Relaxed structures: F-43m ZnSe(110) on Pbam Bi2Al4O9(100)

2 cells of ZnSe(110) on 1 of Bi2Al4O9(100), with [001] along [001]; the film is strained by +1.5% and +0.6% in the plane and −0.5% along its normal. The learned potential PET-MAD placed the film on the substrate, for up to three pairs of terminations. DFT then relaxed up to 6 Å on each side of the interface, with the rest of the substrate held and the rest of the film rigid, and the same atoms of each slab alone.

The interface (20 Al, 10 Bi, 45 O, 20 Se and 20 Zn atoms), relaxed in r2SCAN+rVV10:
115
Lattice="5.6766 0 0 0 8.1016 0 0 0 53.76" pbc="T T F"
Bi 0.001 1.064 7.021
O 0.001 7.503 8.234
O 1.371 1.789 8.345
O 4.304 1.779 8.35
O 2.837 7.452 8.435
Al 2.838 2.262 9.118
Al 1.436 7.83 9.399
Al 4.241 7.832 9.396
O 2.837 3.84 9.739
O 2.834 0.953 10.439
O 5.676 0.478 10.472
O 1.448 6.399 10.541
O 4.227 6.402 10.541
Al 2.839 5.299 10.664
Bi 0 2.693 10.791
Bi 5.676 6.749 12.066
Al 2.837 1.318 12.21
O 0 4.592 12.253
O 2.838 4.758 12.333
O 1.407 2.356 12.389
O 4.268 2.356 12.386
O 2.838 0 13.354
Al 1.477 4.051 13.354
Al 4.199 4.051 13.354
O 1.421 5.721 14.328
O 4.256 5.721 14.328
O 2.838 3.345 14.411
O 0 3.496 14.456
Al 2.838 6.788 14.499
Bi 0 1.337 14.639
Bi 0 5.388 15.917
Al 2.838 2.737 16.057
O 2.838 7.396 16.144
O 0 7.547 16.1
O 1.421 1.67 16.228
O 4.256 1.67 16.228
Al 1.477 0 17.202
Al 4.199 0 17.202
O 2.838 4.051 17.202
O 1.421 6.432 18.175
O 4.256 6.432 18.175
O 0 0.554 18.303
O 2.838 0.706 18.259
Al 2.838 5.364 18.346
Bi 0 2.713 18.486
Bi 0 6.764 19.765
Al 2.838 1.313 19.905
O 0 4.605 19.948
O 2.838 4.757 19.992
O 1.421 2.381 20.076
O 4.256 2.381 20.076
O 2.838 0 21.049
Al 1.477 4.051 21.049
Al 4.199 4.051 21.049
O 1.417 5.738 22.034
O 4.266 5.736 22.024
O 2.837 3.331 22.074
O 0.001 3.509 22.164
Al 2.844 6.786 22.183
Bi 5.674 1.342 22.351
Bi 0.003 5.385 23.619
Al 2.828 2.748 23.729
O 1.44 1.647 23.889
O 4.222 1.657 23.883
O 2.859 7.205 23.947
O 5.669 7.61 23.869
O 2.82 4.203 24.676
Al 1.381 0.152 25.009
Al 4.253 0.156 24.977
Al 2.831 5.802 25.229
O 2.819 0.761 25.938
O 4.294 6.445 25.884
O 1.373 6.462 25.857
O 5.64 0.561 26.224
Bi 5.621 6.919 27.436
Zn 2.988 1.525 27.617
Se 3.691 3.636 28.426
Se 3.192 7.544 28.978
Zn 2.262 5.293 29.319
Se 0.549 1.38 30.542
Zn 4.738 3.259 30.667
Se 0.395 5.413 30.788
Zn 4.754 7.627 30.893
Zn 1.793 1.389 32.629
Se 3.286 3.373 32.664
Zn 1.905 5.393 32.747
Se 3.237 7.459 32.77
Se 0.433 1.367 34.689
Zn 4.707 3.393 34.689
Se 0.433 5.418 34.689
Zn 4.707 7.444 34.689
Zn 1.869 1.368 36.675
Se 3.271 3.393 36.674
Zn 1.869 5.418 36.675
Se 3.271 7.444 36.674
Se 0.433 1.367 38.66
Zn 4.707 3.393 38.66
Se 0.433 5.418 38.66
Zn 4.707 7.444 38.66
Zn 1.869 1.368 40.645
Se 3.271 3.393 40.645
Zn 1.869 5.418 40.645
Se 3.271 7.444 40.645
Se 0.448 1.373 42.642
Zn 4.717 3.399 42.605
Se 0.448 5.424 42.642
Zn 4.717 7.45 42.605
Se 3.266 3.402 44.594
Se 3.266 7.453 44.594
Zn 1.861 1.378 44.682
Zn 1.861 5.428 44.682
Zn 5.12 3.404 46.113
Zn 5.12 7.454 46.113
Se 0.549 1.378 46.73
Se 0.549 5.429 46.73

The strained slab of F-43m ZnSe(110) alone (20 Se and 20 Zn atoms), relaxed in r2SCAN+rVV10:
40
Lattice="5.6766 0 0 0 8.1016 0 0 0 32" pbc="T T F"
Se 3.391 3.395 6.937
Se 3.391 7.446 6.937
Zn 2.286 1.37 7.554
Zn 2.286 5.421 7.554
Zn 4.702 3.395 8.984
Zn 4.702 7.445 8.984
Se 0.431 1.369 9.073
Se 0.431 5.419 9.073
Se 3.29 3.39 11.025
Se 3.29 7.441 11.025
Zn 1.883 1.365 11.06
Zn 1.883 5.416 11.06
Se 0.435 1.359 13.022
Zn 4.71 3.385 13.022
Se 0.435 5.41 13.022
Zn 4.71 7.435 13.022
Zn 1.872 1.359 15.008
Se 3.274 3.384 15.007
Zn 1.872 5.41 15.008
Se 3.274 7.435 15.007
Se 0.435 1.359 16.993
Zn 4.71 3.385 16.993
Se 0.435 5.41 16.993
Zn 4.71 7.435 16.993
Zn 1.872 1.359 18.978
Se 3.274 3.384 18.978
Zn 1.872 5.41 18.978
Se 3.274 7.435 18.978
Zn 4.72 3.391 20.938
Zn 4.72 7.442 20.938
Se 0.45 1.365 20.976
Se 0.45 5.415 20.976
Se 3.269 3.394 22.928
Se 3.269 7.445 22.928
Zn 1.863 1.369 23.015
Zn 1.863 5.42 23.015
Zn 5.123 3.395 24.446
Zn 5.123 7.446 24.446
Se 0.552 1.369 25.063
Se 0.552 5.42 25.063
